Relaxed structures from a DFT study of Al on Si's site next to N on Si's site in Si (Fd-3m)

They can include metastable forms and reference structures, such as a clean host or a free molecule. Learned potentials proposed many of the starting structures, and made any amorphous part.

A periodic cell (AlNSi254), relaxed in HSE06:
256
Lattice="-10.8781 10.8781 10.8781 10.8781 -10.8781 10.8781 10.8781 10.8781 -10.8781" pbc="T T T"
Si 9.518 9.519 -9.519
Si 10.881 8.162 -8.158
Si 8.158 10.878 -8.157
Si 9.529 6.806 -6.793
Si 6.811 9.517 -6.785
Si 5.444 5.438 -5.436
Si 10.885 5.448 -5.427
Si 8.183 8.162 -5.414
Si 9.524 4.085 -4.073
Si 14.96 4.108 -4.05
Si 6.805 6.8 -4.073
Si 12.246 6.811 -4.063
Si 4.079 9.518 -4.079
Si 6.791 12.244 -4.09
Si 9.555 9.522 -4.04
Si 5.444 2.722 -2.72
Si 10.885 2.732 -2.711
Si 8.171 5.448 -2.71
Si 13.602 5.486 -2.673
Si 5.44 8.159 -2.718
Si 10.941 8.169 -2.654
Si 2.719 10.879 -2.72
Si 8.149 10.883 -2.729
Si 5.435 13.623 -2.745
Si 2.714 16.308 -2.711
Si 9.529 1.366 -1.353
Si 14.958 1.36 -1.359
Si 6.805 4.085 -1.358
Si 4.078 6.792 -1.366
Si 1.36 9.518 -1.359
Si 6.8 9.52 -1.359
Si 9.503 12.238 -1.376
Si 4.08 12.251 -1.373
Si 1.353 14.946 -1.353
Si 12.247 4.095 -1.348
Si 9.534 6.812 -1.346
Si 5.444 0.007 0
Si 10.881 0.001 0.003
Si 2.719 2.719 -0.002
Si 8.183 2.744 0.003
Si 13.6 2.722 0.004
Si 0.002 5.436 -0.003
Si 5.44 5.441 0.001
Si 10.941 5.505 0.011
Si 2.721 8.157 -0.001
Si 8.164 8.167 0.008
Si -0.003 10.875 0.003
Si 5.439 10.885 -0.005
Si 2.718 13.594 0.003
Si 2.712 19.031 0
Si 4.077 -1.358 1.358
Si 9.518 -1.36 1.36
Si 14.955 -1.361 1.362
Si 1.348 1.371 1.359
Si 6.811 1.373 1.358
Si 12.239 1.361 1.364
Si 17.676 1.36 1.359
Si 4.079 4.079 1.359
Si 9.555 4.118 1.364
Si 14.957 4.086 1.36
Si 1.36 6.799 1.359
Si 6.8 6.8 1.362
Si 12.321 6.891 1.392
Si 4.08 9.52 1.362
Si 9.533 9.521 1.362
Si 1.358 12.237 1.364
Si 6.802 12.238 1.358
Si 4.079 14.957 1.36
Si 1.346 17.664 1.359
Si 16.322 -2.72 2.727
Si 2.713 0.006 2.718
Si 8.158 0.001 2.72
Si 13.591 -0.002 2.726
Si -0.019 2.738 2.719
Si 5.436 2.716 2.72
Si 10.877 2.722 2.724
Si 16.313 2.722 2.717
Si 2.719 5.439 2.721
Si 8.149 5.43 2.725
Si 13.593 5.44 2.724
Si 10.867 8.149 2.745
Si -0.003 8.162 2.717
Si 5.439 8.153 2.727
Si -2.72 10.882 2.724
Si 2.721 10.884 2.726
Si 8.165 10.876 2.717
Si -0.003 13.598 2.723
Si 5.441 13.597 2.719
Si -2.711 16.326 2.724
Si 2.718 16.317 2.72
Si 4.08 -4.079 4.079
Si 1.361 -1.356 4.08
Si 6.798 -1.36 4.079
Si 12.226 -1.361 4.091
Si -1.366 1.366 4.08
Si 4.075 1.359 4.08
Si 9.512 1.36 4.085
Si 14.953 1.361 4.078
Si 1.353 4.085 4.08
Si 6.791 4.068 4.086
Si 12.232 4.08 4.085
Si -1.376 6.811 4.07
Si 4.08 6.786 4.093
Si 9.504 6.782 4.08
Si 1.358 9.522 4.078
Si 6.802 9.517 4.079
Si -1.361 12.243 4.085
Si 4.08 12.249 4.091
Si -4.063 14.972 4.08
Si 1.359 14.963 4.085
Si 2.722 -2.716 5.441
Si 8.161 -2.722 5.437
Si 13.598 -2.722 5.439
Si -0.001 0.004 5.442
Si 5.435 -0.003 5.441
Si 16.314 0.001 5.435
Si -2.729 2.732 5.432
Si 2.715 2.72 5.442
Si 13.593 2.722 5.44
Si -0.013 5.448 5.432
Si 10.871 5.435 5.446
Si 13.572 8.149 5.45
Si -2.786 8.169 5.375
Si 2.718 8.162 5.435
Si 8.159 8.154 5.442
Si -5.43 10.903 5.45
Si -0.003 10.882 5.44
Si 5.441 10.878 5.439
Si -2.716 13.605 5.446
Si 10.859 -0.001 5.458
Si 8.149 2.712 5.452
Si 5.436 5.414 5.464
Si 2.72 13.616 5.458
Si 6.806 -4.087 6.792
Si 12.239 -4.086 6.793
Si 4.079 -1.36 6.805
Si 9.489 -1.363 6.828
Si 1.354 1.365 6.8
Si 6.786 1.351 6.815
Si 12.231 1.36 6.804
Si 4.075 4.042 6.838
Si -1.366 4.086 6.793
Si 9.512 4.073 6.805
Si 14.953 4.118 6.762
Si -4.093 6.812 6.782
Si 1.353 6.806 6.788
Si 6.797 6.792 6.805
Si 12.237 6.782 6.813
Si -1.399 9.522 6.762
Si 4.079 9.519 6.799
Si 9.541 9.519 6.776
Si -4.063 12.238 6.813
Si 1.359 12.244 6.804
Si 6.805 12.237 6.794
Si 13.601 -5.452 8.145
Si -2.729 5.448 8.145
Si 2.714 5.448 8.149
Si -0.025 8.162 8.133
Si 8.171 10.874 8.145
Si 8.166 -5.446 8.151
Si 5.447 -2.728 8.15
Si 10.88 -2.722 8.156
Si 2.715 0.004 8.159
Si 8.111 -0.005 8.205
Si -0.008 2.727 8.155
Si 5.428 2.656 8.224
Si 10.865 2.712 8.167
Si 8.149 5.426 8.168
Si -5.448 8.167 8.153
Si 5.438 8.157 8.16
Si 10.875 8.154 8.158
Si -2.711 10.883 8.167
Si 2.718 10.878 8.159
Si 5.441 13.595 8.156
Si 6.806 -6.806 9.511
Si 12.239 -6.804 9.511
Si 9.525 -4.087 9.511
Si 9.502 1.35 9.53
Si -4.081 4.085 9.512
Si 1.359 4.094 9.502
Si 6.785 4.063 9.532
Si -6.801 6.799 9.517
Si -1.366 6.8 9.512
Si 4.077 6.797 9.519
Si 9.512 6.792 9.52
Si -4.081 9.52 9.517
Si 1.346 9.517 9.505
Si 6.805 9.519 9.512
Si -6.798 12.238 9.515
Si 4.107 -4.02 9.578
Si 6.739 -1.388 9.578
Si 1.443 -1.327 9.611
Si 4.046 1.276 9.611
Si 8.161 -8.161 10.875
Si 5.447 -5.447 10.869
Si 8.167 -2.728 10.869
Si -0.011 0.025 10.869
Si -2.719 2.722 10.873
Si 2.694 2.73 10.869
Si 8.092 2.655 10.889
Si -5.44 5.441 10.876
Si -0.003 5.438 10.873
Si 5.431 5.433 10.886
Si 10.853 5.414 10.881
Si -2.722 8.159 10.876
Si 2.712 8.158 10.873
Si 8.156 8.157 10.879
Si 5.44 10.876 10.877
Si 2.957 -2.535 11.063
Si 5.254 -0.238 11.063
N 4.17 -1.451 12.146
Si 9.489 -6.77 12.235
Si 6.739 -4.02 12.21
Si 9.511 -1.36 12.238
Si 1.409 1.311 12.201
Si 9.479 4.042 12.242
Si -1.337 4.056 12.239
Si 4.077 4.064 12.24
Si -4.073 6.792 12.239
Si 1.36 6.795 12.236
Si 6.798 6.797 12.24
Si 6.706 1.275 12.271
Si 5.254 -2.534 13.359
Al 2.946 -0.227 13.37
Si 8.111 -5.392 13.592
Si 0.044 2.675 13.579
Si 5.448 2.73 13.623
Si -2.707 5.426 13.594
Si 2.721 5.433 13.596
Si -5.438 8.157 13.596
Si 0 8.156 13.597
Si 6.786 -6.783 14.948
Si 4.047 -3.986 14.873
Si 1.409 -1.397 14.908
Si 6.705 -1.327 14.873
Si 4.116 1.31 14.908
Si -1.34 1.351 14.948
Si 1.368 4.059 14.948
Si -4.073 4.074 14.956
Si -1.355 6.792 14.956
Si 4.081 6.795 14.957
Si 5.428 -5.373 16.253
Si 0.044 -0.019 16.273
Si -2.707 2.71 16.308
Si 2.738 2.675 16.273
Si -5.437 5.437 16.315
Si 0.009 5.426 16.308
Si 4.077 -1.357 17.661
Si 1.368 1.351 17.656
Si -1.353 4.072 17.67
Si 4.078 4.056 17.654
Si 2.721 -0.002 19.03
Si 0.009 2.71 19.024
Si 1.359 -1.361 20.393
Si -1.355 1.359 20.39
Si 0 0 21.754

A periodic cell (AlNSi254, charge -1, net moment 1 μB), relaxed in HSE06:
256
Lattice="-10.8781 10.8781 10.8781 10.8781 -10.8781 10.8781 10.8781 10.8781 -10.8781" pbc="T T T"
Si 8.156 10.877 -8.154
Si 6.798 9.515 -6.795
Si 12.23 9.517 -6.798
Si 10.866 5.436 -5.437
Si 16.308 5.445 -5.44
Si 8.155 8.153 -5.433
Si 13.59 8.162 -5.435
Si 5.45 10.88 -5.427
Si 6.787 6.783 -4.091
Si 12.23 6.799 -4.075
Si 9.519 9.515 -4.07
Si 6.817 12.237 -4.056
Si 10.865 2.722 -2.723
Si 16.308 2.72 -2.714
Si 8.152 5.435 -2.724
Si 13.595 5.435 -2.725
Si 5.436 8.152 -2.727
Si 10.881 8.163 -2.705
Si 8.188 10.88 -2.682
Si 5.439 13.605 -2.719
Si 14.949 1.361 -1.354
Si 1.358 4.083 -1.356
Si 6.787 4.068 -1.377
Si 12.23 4.084 -1.36
Si 17.674 4.077 -1.357
Si 4.074 6.796 -1.363
Si 9.511 6.798 -1.362
Si 1.36 9.524 -1.358
Si 6.793 9.516 -1.363
Si 4.077 12.244 -1.362
Si 4.079 17.673 -1.358
Si 20.382 1.361 -1.345
Si 16.317 0 0
Si 2.72 2.716 -0.004
Si 8.155 2.726 -0.007
Si 13.59 2.725 0.003
Si 19.028 2.718 0.011
Si 0.003 5.44 0.005
Si 5.436 5.433 -0.007
Si 10.881 5.454 0.004
Si 2.719 8.158 -0.001
Si 8.145 8.155 -0.004
Si -0.001 10.884 -0.001
Si 5.435 10.88 -0.001
Si 2.714 13.617 -0.018
Si 5.437 16.312 0.002
Si -0.001 21.753 -0.001
Si 9.516 -1.359 1.358
Si 20.394 -1.361 1.36
Si 1.363 1.355 1.358
Si 6.798 1.365 1.356
Si 12.23 1.361 1.358
Si 17.669 1.361 1.369
Si -1.351 4.07 1.362
Si 4.077 4.078 1.358
Si 9.519 4.089 1.356
Si 14.954 4.085 1.363
Si 1.36 6.801 1.365
Si 6.793 6.796 1.357
Si 12.244 6.824 1.36
Si -1.361 9.524 1.365
Si 4.076 9.519 1.36
Si 9.501 9.513 1.354
Si 1.358 12.249 1.353
Si 6.796 12.237 1.362
Si 4.074 14.958 1.36
Si 1.356 17.682 1.357
Si 5.439 -2.719 2.719
Si 2.722 -0.002 2.721
Si 8.156 0.005 2.718
Si 13.6 0.003 2.717
Si 0.007 2.711 2.723
Si 5.45 2.733 2.721
Si 10.876 2.728 2.719
Si 16.314 2.725 2.726
Si -2.704 5.427 2.723
Si 2.719 5.437 2.722
Si 8.188 5.477 2.721
Si 13.6 5.458 2.718
Si -0.001 8.158 2.724
Si 5.435 8.158 2.721
Si 10.947 8.26 2.71
Si 2.714 10.878 2.719
Si 8.158 10.886 2.726
Si -0.007 13.599 2.719
Si 5.433 13.597 2.719
Si 2.713 16.32 2.719
Si -0.013 19.027 2.723
Si 4.071 -4.073 4.08
Si 9.504 -4.064 4.08
Si 12.241 -1.36 4.073
Si 6.791 -1.35 4.079
Si -1.361 1.36 4.085
Si 4.083 1.367 4.08
Si 9.517 1.366 4.079
Si 14.961 1.362 4.086
Si -4.08 4.086 4.086
Si 1.364 4.073 4.085
Si 6.817 4.103 4.078
Si 12.241 4.093 4.073
Si -1.348 6.786 4.088
Si 4.077 6.797 4.085
Si 9.571 6.862 4.066
Si -4.074 9.507 4.094
Si 1.358 9.512 4.09
Si 6.796 9.522 4.077
Si -1.37 12.234 4.075
Si 4.074 12.237 4.078
Si 9.491 12.262 4.103
Si 1.353 14.959 4.079
Si 6.786 14.965 4.08
Si -1.383 17.658 4.075
Si 10.854 -5.413 5.445
Si 8.15 -2.707 5.437
Si 13.598 -2.722 5.435
Si -0.002 0 5.447
Si 5.436 0.007 5.444
Si 10.885 0.004 5.43
Si -2.718 2.722 5.449
Si 2.722 2.716 5.448
Si 8.16 2.731 5.441
Si 13.6 2.729 5.435
Si 5.439 5.44 5.446
Si 10.888 5.468 5.427
Si -2.709 8.148 5.437
Si 8.167 8.17 5.434
Si -0.007 10.878 5.44
Si 5.433 10.878 5.438
Si -2.75 13.585 5.426
Si 2.713 13.596 5.437
Si 0.007 5.426 5.451
Si 2.714 8.142 5.458
Si 8.133 13.614 5.454
Si 12.255 6.89 6.712
Si -4.146 12.206 6.728
Si 9.509 -6.79 6.807
Si 6.796 -4.076 6.796
Si 12.236 -4.075 6.802
Si 4.076 -1.356 6.804
Si 9.527 -1.356 6.789
Si 14.956 -1.361 6.797
Si 1.363 1.355 6.811
Si 6.798 1.367 6.805
Si 12.242 1.367 6.791
Si -1.351 4.07 6.818
Si 4.081 4.074 6.812
Si 9.527 4.099 6.789
Si 14.959 4.093 6.793
Si -4.077 6.801 6.803
Si 1.363 6.767 6.833
Si 6.805 6.805 6.793
Si -6.783 9.516 6.795
Si -1.363 9.513 6.801
Si 4.074 9.52 6.799
Si 9.529 9.533 6.783
Si 1.353 12.239 6.8
Si 6.786 12.239 6.806
Si -1.381 14.946 6.787
Si 4.075 14.954 6.795
Si 8.174 0.004 8.146
Si 10.885 2.732 8.145
Si 13.593 5.494 8.109
Si 10.884 8.172 8.14
Si -2.756 10.884 8.123
Si -5.45 13.587 8.13
Si 10.854 -8.152 8.184
Si 8.152 -5.434 8.163
Si 13.598 -5.445 8.152
Si 5.442 -2.718 8.156
Si 10.881 -2.714 8.159
Si 2.722 -0.001 8.176
Si 13.598 0.004 8.156
Si 0.01 2.708 8.186
Si 5.433 2.715 8.178
Si -2.719 5.437 8.162
Si 2.715 5.39 8.213
Si 8.159 5.444 8.156
Si -5.448 8.151 8.164
Si -0.002 8.153 8.165
Si 5.437 8.161 8.152
Si 2.713 10.878 8.161
Si 8.161 10.882 8.154
Si 4.086 -4.087 9.51
Si 9.524 -4.079 9.518
Si 1.366 -1.359 9.543
Si 6.821 -1.366 9.501
Si 9.53 1.369 9.505
Si -4.073 4.074 9.524
Si 6.801 4.084 9.52
Si 12.241 4.115 9.486
Si -1.353 6.786 9.526
Si 4.079 6.801 9.514
Si 9.525 6.807 9.505
Si -4.082 9.516 9.511
Si 1.356 9.516 9.523
Si 6.8 9.519 9.514
Si -6.803 12.235 9.506
Si -1.383 12.235 9.499
Si -1.307 1.348 9.581
Si 4.078 1.35 9.55
Si 1.376 3.993 9.609
Si 5.442 -5.441 10.879
Si 2.742 -2.723 10.874
Si 8.169 -2.72 10.876
Si 5.48 -0.003 10.861
Si -2.711 2.716 10.889
Si 8.169 2.718 10.867
Si 0.006 5.421 10.891
Si 5.43 5.445 10.87
Si 10.876 5.446 10.872
Si -8.161 8.163 10.873
Si -2.72 8.156 10.875
Si 2.717 8.155 10.881
Si 8.159 8.156 10.875
Si -5.44 10.881 10.872
Si -0.013 10.882 10.868
Si 0.069 -0.008 10.979
Si 2.721 2.597 11.029
Si 6.821 -4.096 12.231
Si 4.184 -1.425 12.172
Si 6.804 1.376 12.225
Si 4.095 4.076 12.234
Si 9.515 4.082 12.232
Si -4.078 6.795 12.238
Si 1.364 6.788 12.246
Si 6.796 6.792 12.235
Si -6.797 9.519 12.235
Si 4.081 9.516 12.238
Si -1.349 4.065 12.252
Si 1.443 1.179 12.551
Si 5.48 -2.736 13.594
Si 8.145 -0.002 13.595
Si 5.346 2.627 13.571
Si 0.004 2.713 13.634
Si -2.717 5.435 13.6
Si 2.714 5.418 13.605
Si 8.122 5.404 13.602
Si -0.001 8.158 13.594
Si 5.438 8.153 13.6
N 2.267 0.222 13.819
Al 3.72 1.134 14.731
Si 1.443 -1.046 14.776
Si 4.078 -4.046 14.947
Si 6.732 4.009 14.925
Si 1.333 4.098 14.996
Si 4.075 6.787 14.954
Si 2.721 -2.568 16.193
Si 5.346 -0.026 16.224
Si 5.433 -5.419 16.312
Si 0.004 0.037 16.31
Si 2.684 2.707 16.304
Si 5.428 5.412 16.306
Si 1.333 1.399 17.695
Si 4.052 4.06 17.657
Si 2.714 0.008 19.014
Si 1.364 -1.351 20.385

A periodic cell (AlNSi254), relaxed in DD-r2SCAN (8.5% exact exchange):
256
Lattice="-10.8755 10.8755 10.8755 10.8755 -10.8755 10.8755 10.8755 10.8755 -10.8755" pbc="T T T"
Si 9.516 9.515 -9.517
Si 10.879 8.159 -8.157
Si 8.157 10.875 -8.156
Si 9.527 6.803 -6.792
Si 6.81 9.514 -6.785
Si 5.443 5.436 -5.436
Si 10.883 5.445 -5.426
Si 8.181 8.159 -5.414
Si 9.522 4.083 -4.073
Si 14.957 4.106 -4.05
Si 6.804 6.798 -4.073
Si 12.244 6.808 -4.063
Si 4.078 9.515 -4.079
Si 6.791 12.24 -4.09
Si 9.552 9.519 -4.041
Si 5.443 2.72 -2.72
Si 10.883 2.73 -2.711
Si 8.17 5.446 -2.711
Si 13.599 5.483 -2.673
Si 5.44 8.156 -2.718
Si 10.938 8.166 -2.655
Si 2.719 10.876 -2.72
Si 8.148 10.88 -2.729
Si 5.435 13.618 -2.744
Si 2.714 16.303 -2.711
Si 9.527 1.364 -1.353
Si 14.955 1.358 -1.36
Si 6.804 4.083 -1.359
Si 4.078 6.79 -1.366
Si 1.36 9.514 -1.36
Si 6.799 9.517 -1.359
Si 4.08 12.247 -1.373
Si 9.502 12.234 -1.376
Si 1.354 14.942 -1.353
Si 12.244 4.093 -1.348
Si 9.532 6.809 -1.347
Si 5.443 0.006 -0.001
Si 10.879 0 0.002
Si 2.719 2.718 -0.003
Si 8.181 2.742 0.002
Si 13.598 2.72 0.003
Si 0.003 5.434 -0.003
Si 5.44 5.439 0
Si 10.938 5.501 0.009
Si 2.721 8.154 -0.002
Si 8.163 8.164 0.007
Si -0.002 10.872 0.003
Si 5.438 10.881 -0.006
Si 2.718 13.59 0.002
Si 2.712 19.026 -0.001
Si 4.076 -1.358 1.357
Si 9.516 -1.361 1.359
Si 14.952 -1.362 1.361
Si 1.348 1.37 1.358
Si 6.81 1.372 1.358
Si 12.236 1.359 1.363
Si 17.672 1.358 1.358
Si 4.078 4.077 1.358
Si 9.552 4.115 1.363
Si 14.954 4.084 1.359
Si 1.36 6.797 1.358
Si 6.799 6.797 1.361
Si 12.318 6.887 1.39
Si 4.08 9.517 1.361
Si 9.531 9.517 1.361
Si 1.359 12.233 1.363
Si 6.801 12.234 1.357
Si 4.079 14.953 1.359
Si 1.347 17.659 1.358
Si 16.319 -2.72 2.725
Si 2.713 0.005 2.716
Si 8.157 0 2.719
Si 13.589 -0.003 2.724
Si -0.018 2.736 2.717
Si 5.435 2.714 2.719
Si 10.875 2.72 2.722
Si 16.31 2.72 2.715
Si 2.719 5.437 2.72
Si 8.148 5.428 2.723
Si 13.59 5.438 2.722
Si 10.866 8.146 2.743
Si -0.002 8.159 2.715
Si 5.438 8.15 2.725
Si -2.719 10.879 2.722
Si 2.721 10.881 2.724
Si 8.163 10.872 2.716
Si -0.002 13.594 2.722
Si 5.44 13.593 2.718
Si -2.71 16.321 2.723
Si 2.718 16.312 2.719
Si 4.079 -4.079 4.078
Si 1.361 -1.356 4.079
Si 6.797 -1.361 4.078
Si 12.224 -1.361 4.089
Si -1.365 1.364 4.078
Si 4.075 1.357 4.079
Si 9.511 1.359 4.084
Si 14.95 1.359 4.077
Si 1.354 4.083 4.078
Si 6.791 4.066 4.084
Si 12.23 4.078 4.083
Si -1.375 6.808 4.069
Si 4.08 6.784 4.091
Si 9.502 6.78 4.078
Si 1.359 9.519 4.077
Si 6.801 9.514 4.078
Si -1.36 12.239 4.083
Si 4.079 12.245 4.089
Si -4.062 14.967 4.078
Si 1.359 14.958 4.084
Si 2.722 -2.717 5.439
Si 8.159 -2.723 5.435
Si 13.595 -2.722 5.437
Si 0 0.003 5.44
Si 5.435 -0.004 5.439
Si 16.31 0 5.434
Si -2.727 2.73 5.43
Si 2.715 2.718 5.44
Si 8.148 2.711 5.449
Si 13.591 2.72 5.437
Si -0.012 5.445 5.43
Si 10.869 5.433 5.444
Si 13.57 8.146 5.447
Si -2.783 8.166 5.375
Si 2.718 8.159 5.434
Si 8.158 8.151 5.44
Si -5.428 10.899 5.447
Si -0.002 10.878 5.437
Si 5.44 10.874 5.437
Si -2.715 13.601 5.444
Si 10.857 -0.002 5.455
Si 5.435 5.412 5.461
Si 2.72 13.612 5.455
Si 6.805 -4.087 6.79
Si 12.236 -4.086 6.791
Si 4.079 -1.36 6.803
Si 9.488 -1.363 6.825
Si 6.786 1.35 6.812
Si 1.354 1.364 6.797
Si 12.229 1.359 6.802
Si 4.075 4.041 6.834
Si -1.365 4.083 6.791
Si 9.51 4.071 6.803
Si 14.95 4.115 6.761
Si -4.091 6.809 6.781
Si 1.354 6.803 6.786
Si 6.796 6.79 6.802
Si 12.235 6.78 6.81
Si -1.397 9.519 6.761
Si 4.079 9.515 6.796
Si 9.539 9.516 6.774
Si -4.062 12.234 6.81
Si 1.359 12.24 6.802
Si 6.804 12.233 6.791
Si 13.598 -5.451 8.143
Si 8.164 -5.446 8.149
Si 5.447 -2.728 8.148
Si -2.727 5.446 8.143
Si 2.714 5.445 8.147
Si -0.024 8.159 8.132
Si 8.17 10.871 8.143
Si 10.878 -2.723 8.154
Si 2.715 0.003 8.157
Si 8.111 -0.006 8.202
Si -0.007 2.725 8.152
Si 5.428 2.656 8.22
Si 10.864 2.711 8.164
Si 8.148 5.424 8.165
Si -5.445 8.164 8.15
Si 5.437 8.154 8.158
Si 10.873 8.151 8.155
Si -2.71 10.879 8.165
Si 2.718 10.875 8.156
Si 5.441 13.591 8.154
Si 6.805 -6.805 9.508
Si 12.236 -6.803 9.509
Si 9.523 -4.087 9.508
Si 9.501 1.35 9.527
Si -4.079 4.083 9.509
Si 1.359 4.091 9.499
Si 6.785 4.061 9.528
Si -6.799 6.797 9.514
Si -1.365 6.798 9.509
Si 4.077 6.795 9.516
Si 9.511 6.79 9.517
Si -4.079 9.517 9.514
Si 1.347 9.514 9.503
Si 6.804 9.516 9.509
Si -6.795 12.234 9.512
Si 4.106 -4.02 9.574
Si 6.739 -1.388 9.574
Si 1.442 -1.329 9.606
Si 4.047 1.276 9.606
Si 8.159 -8.16 10.872
Si 5.447 -5.447 10.866
Si 8.165 -2.728 10.866
Si -0.01 0.024 10.866
Si -2.718 2.72 10.87
Si 2.694 2.728 10.866
Si 8.093 2.656 10.885
Si -5.438 5.439 10.873
Si -0.002 5.436 10.87
Si 5.43 5.431 10.883
Si 10.852 5.412 10.878
Si -2.72 8.156 10.873
Si 2.712 8.155 10.87
Si 8.155 8.154 10.875
Si 5.439 10.873 10.874
Si 2.953 -2.538 11.057
Si 5.256 -0.235 11.057
N 4.166 -1.448 12.147
Si 9.488 -6.77 12.231
Si 6.739 -4.02 12.207
Si 9.51 -1.36 12.234
Si 1.408 1.31 12.198
Si 9.478 4.041 12.238
Si -1.337 4.055 12.236
Si 4.076 4.062 12.236
Si -4.072 6.79 12.235
Si 1.36 6.793 12.233
Si 6.797 6.795 12.236
Si 6.707 1.276 12.266
Si 5.256 -2.538 13.36
Al 2.943 -0.225 13.37
Si 8.111 -5.393 13.589
Si 0.044 2.674 13.575
Si 5.447 2.728 13.619
Si -2.706 5.424 13.59
Si 2.721 5.43 13.592
Si -5.436 8.154 13.592
Si 0.001 8.153 13.593
Si 6.786 -6.782 14.944
Si 4.047 -3.989 14.871
Si 1.408 -1.397 14.905
Si 6.707 -1.329 14.871
Si -1.339 1.35 14.944
Si 4.115 1.31 14.905
Si 1.369 4.057 14.944
Si -4.071 4.072 14.952
Si -1.354 6.789 14.952
Si 4.08 6.793 14.953
Si 5.428 -5.375 16.251
Si 0.044 -0.02 16.269
Si -2.706 2.709 16.303
Si 2.738 2.674 16.269
Si -5.435 5.434 16.31
Si 0.01 5.424 16.303
Si 4.077 4.055 17.65
Si 4.076 -1.358 17.657
Si 1.369 1.35 17.652
Si -1.352 4.07 17.665
Si 2.721 -0.003 19.025
Si 0.01 2.709 19.019
Si 1.36 -1.362 20.388
Si -1.354 1.358 20.384
Si 0.001 -0.001 21.748
